Relaxed structures: P63/mmc NbSe2(0001) on P63/mmc Ti2AlN(0001)

7 cells of NbSe2(0001) on 9 of Ti2AlN(0001), with [41-50] along [11-20]; the film is strained by −2.7% and −2.7% in the plane and +1.6% along its normal. The learned potential PET-MAD placed the film on the substrate, for up to three pairs of terminations. DFT then relaxed up to 6 Å on each side of the interface, with the rest of the substrate held and the rest of the film rigid, and the same atoms of each slab alone.

The interface (18 Al, 18 N, 14 Nb, 28 Se and 36 Ti atoms), relaxed in r2SCAN+rVV10:
114
Lattice="8.9254 0 0 -4.4627 7.7296 0 0 0 38.4" pbc="T T F"
Al 0.001 1.715 7.563
Al 2.976 1.715 7.563
Al 5.951 1.715 7.563
Al -1.486 4.291 7.563
Al 1.489 4.291 7.563
Al 4.464 4.291 7.563
Al -2.974 6.868 7.563
Al 0.001 6.868 7.563
Al 2.976 6.868 7.563
Ti 1.487 0.858 9.791
Ti 4.462 0.858 9.791
Ti 7.438 0.858 9.791
Ti 0 3.434 9.791
Ti 2.975 3.434 9.791
Ti 5.95 3.434 9.791
Ti -1.488 6.011 9.791
Ti 1.487 6.011 9.791
Ti 4.462 6.011 9.791
N -0.001 0.001 10.962
N 2.974 0.001 10.962
N 5.949 0.001 10.962
N -1.489 2.577 10.962
N 1.486 2.577 10.962
N 4.462 2.577 10.962
N -2.976 5.154 10.962
N -0.001 5.154 10.962
N 2.974 5.154 10.962
Ti -0.001 1.718 12.124
Ti 2.974 1.718 12.124
Ti 5.949 1.718 12.124
Ti -1.489 4.294 12.124
Ti 1.487 4.294 12.124
Ti 4.462 4.294 12.124
Ti -2.976 6.871 12.124
Ti -0.001 6.871 12.124
Ti 2.974 6.871 12.124
Al 1.488 0.859 14.33
Al 4.463 0.859 14.33
Al 7.438 0.859 14.33
Al 0 3.435 14.33
Al 2.975 3.435 14.33
Al 5.95 3.435 14.33
Al -1.488 6.012 14.33
Al 1.488 6.012 14.33
Al 4.463 6.012 14.33
Ti -2.971 6.868 16.52
Ti -0.013 1.734 16.566
Ti 2.985 1.714 16.559
Ti 5.95 1.714 16.603
Ti -1.491 4.281 16.565
Ti 1.486 4.292 16.575
Ti 4.454 4.268 16.568
Ti 0.026 6.874 16.567
Ti 2.97 6.875 16.559
N -0.008 0.012 17.701
N 4.461 2.538 17.745
N 1.477 2.577 17.738
N 2.976 5.141 17.739
N 5.937 5.135 17.697
N 0.006 5.156 17.743
N -1.47 7.726 17.696
N 5.979 0.019 17.753
N 7.405 2.592 17.751
Ti 1.483 0.845 18.782
Ti -1.498 6.02 18.785
Ti 4.473 6.013 18.785
Ti 2.958 3.393 18.891
Ti -0.03 3.46 18.899
Ti 1.533 6.028 18.898
Ti 4.481 0.794 18.975
Ti 7.48 0.91 18.957
Ti 5.866 3.449 18.975
Se 1.503 4.322 20.913
Se 4.068 2.219 21.027
Se -1.607 3.17 21.039
Se 2.047 7.591 21.043
Se 0.844 0.956 21.147
Se -1.092 6.58 21.141
Se 4.745 5.447 21.156
Nb 4.667 0.321 22.807
Nb 7.85 1.342 22.812
Nb 2.127 2.516 22.811
Nb 5.372 3.589 22.811
Nb -0.382 4.688 22.812
Nb 2.759 5.772 22.818
Nb -2.965 6.906 22.911
Se 0.85 1.052 24.529
Se 4.043 2.145 24.491
Se -1.659 3.214 24.495
Se 1.499 4.323 24.511
Se 4.666 5.403 24.534
Se -1.013 6.528 24.525
Se 2.115 7.619 24.495
Se 2.736 0.607 27.555
Se 5.923 1.712 27.555
Se 0.186 2.816 27.555
Se 3.373 3.92 27.555
Se -2.364 5.024 27.555
Se 0.823 6.128 27.555
Se 4.011 7.233 27.555
Nb 4.65 0.24 29.237
Nb 7.837 1.345 29.237
Nb 2.1 2.449 29.237
Nb 5.287 3.553 29.237
Nb -0.451 4.657 29.237
Nb 2.737 5.762 29.237
Nb -3.001 6.866 29.237
Se 2.736 0.607 30.94
Se 5.924 1.711 30.94
Se 0.186 2.816 30.94
Se 3.374 3.92 30.94
Se -2.364 5.024 30.94
Se 0.824 6.128 30.94
Se 4.011 7.233 30.94

The strained slab of P63/mmc NbSe2(0001) alone (14 Nb and 28 Se atoms), relaxed in r2SCAN+rVV10:
42
Lattice="8.9254 0 0 -4.4627 7.7296 0 0 0 23.04" pbc="T T F"
Se 0.868 1.009 6.628
Se 4.056 2.113 6.628
Se -1.682 3.218 6.628
Se 1.506 4.322 6.628
Se 4.693 5.426 6.628
Se -1.045 6.53 6.628
Se 2.143 7.635 6.628
Nb 4.699 0.281 8.332
Nb 7.887 1.385 8.332
Nb 2.149 2.489 8.332
Nb 5.337 3.594 8.332
Nb -0.401 4.698 8.332
Nb 2.787 5.802 8.332
Nb -2.951 6.906 8.332
Se 0.864 1.018 10.019
Se 4.052 2.122 10.019
Se -1.686 3.227 10.019
Se 1.502 4.331 10.019
Se 4.689 5.435 10.019
Se -1.048 6.539 10.019
Se 2.139 7.643 10.019
Se 2.775 0.638 12.994
Se 5.963 1.742 12.994
Se 0.225 2.847 12.994
Se 3.413 3.951 12.994
Se -2.325 5.055 12.994
Se 0.863 6.159 12.994
Se 4.05 7.264 12.994
Nb 4.689 0.271 14.676
Nb 7.877 1.375 14.676
Nb 2.139 2.48 14.676
Nb 5.327 3.584 14.676
Nb -0.411 4.688 14.676
Nb 2.777 5.792 14.676
Nb -2.961 6.897 14.676
Se 2.776 0.638 16.38
Se 5.964 1.742 16.38
Se 0.226 2.846 16.38
Se 3.413 3.951 16.38
Se -2.324 5.055 16.38
Se 0.863 6.159 16.38
Se 4.051 7.263 16.38
